Relaxed surfaces of Ni3CdN (Pm-3m)

Miller indices refer to the conventional cell with roughly a = 3.8 Å. A slab's termination, or an adsorbate's site, needn't be the most stable one. Unless it was free, the lattice is the bulk crystal's, which may come from another functional.

A (100) slab (2 Cd, 2 N and 6 Ni atoms), relaxed in RPBE with the first 5 atoms held:
10
Lattice="3.893 0 0 0 3.893 0 0 0 20.2195" pbc="T T F"
Cd 0 0 5.669
Ni 1.947 1.947 6.061
Ni 1.947 0 7.887
Ni 0 1.947 7.887
N 1.947 1.947 7.887
Cd 0 0 9.833
Ni 1.947 1.947 9.847
Ni 1.947 0 11.734
Ni 0 1.947 11.734
N 1.947 1.947 11.794

A (100) slab with O added as an adsorbate (4 Cd, 4 N, 12 Ni and 1 O atoms), relaxed in RPBE with the first 10 atoms held:
21
Lattice="3.893 3.893 0 -3.893 3.893 0 0 0 20.2195" pbc="T T F"
N -1.947 1.947 5.936
N 1.947 1.947 5.936
Ni 0 1.947 5.995
Ni -1.947 3.893 5.995
Ni 1.947 3.893 5.995
Ni 0 5.84 5.995
Cd 0 0 7.887
Ni -1.947 1.947 7.887
Ni 1.947 1.947 7.887
Cd 0 3.893 7.887
Ni 1.947 3.893 9.686
N -1.947 1.949 9.845
N -1.947 5.837 9.845
Ni 0 1.947 9.85
Ni 0 5.84 9.85
Ni -1.947 3.893 10.027
Ni 1.947 2.36 11.673
Ni 1.947 5.426 11.673
Cd -3.54 3.893 12.184
Cd -0.353 3.893 12.184
O 1.947 3.893 12.853

A (100) slab (4 Cd, 4 N and 12 Ni atoms), relaxed in RPBE with the first 10 atoms held:
20
Lattice="3.893 3.893 0 -3.893 3.893 0 0 0 20.2195" pbc="T T F"
N -1.947 1.947 5.936
N 1.947 1.947 5.936
Ni 0 1.947 5.995
Ni -1.947 3.893 5.995
Ni 1.947 3.893 5.995
Ni 0 5.84 5.995
Cd 0 0 7.887
Ni -1.947 1.947 7.887
Ni 1.947 1.947 7.887
Cd 0 3.893 7.887
N -1.947 1.947 9.831
N 1.947 1.946 9.831
Ni 0 1.947 9.855
Ni -1.947 3.893 9.855
Ni 1.947 3.893 9.856
Ni 0 5.84 9.855
Ni 1.947 1.948 11.662
Ni 1.947 5.838 11.662
Cd -3.891 3.893 12.052
Cd -0.002 3.893 12.052
